Relaxed point defects in YPt2Si (Pnma)

Each is one defect in a periodic cell, named by the atoms that it adds and removes. Nearby atoms may have rearranged, and its site needn't be the most stable one. Unless it was free, the lattice is the bulk crystal's, which may come from another functional.

One interstitial H atom (HPt8Si4Y4), relaxed in r2SCAN with the lattice free:
17
Lattice="-0.0055 -0.0085 -5.4984 0.11 -6.9449 -0.0107 -7.4048 0.1162 -0.0072" pbc="T T T"
Pt -5.099 -0.232 -4.966
Pt -4.933 -2.991 -4.83
Y -7.131 -5.127 -4.693
Si -2.785 -1.779 -4.67
Y -3.421 -5.147 -3.465
Si -6.505 -1.624 -3.448
Pt -1.23 -3.062 -3.237
Pt -1.408 -0.299 -3.159
Pt -5.951 -6.525 -2.225
Pt -6.075 -3.775 -2.207
Si -0.868 -5.172 -1.938
Y -3.912 -1.674 -1.942
Si -4.488 -5.158 -0.73
Y -0.252 -1.661 -0.697
Pt -2.385 -3.839 -0.503
H -6.267 -3.296 -0.47
Pt -2.269 -6.612 -0.411
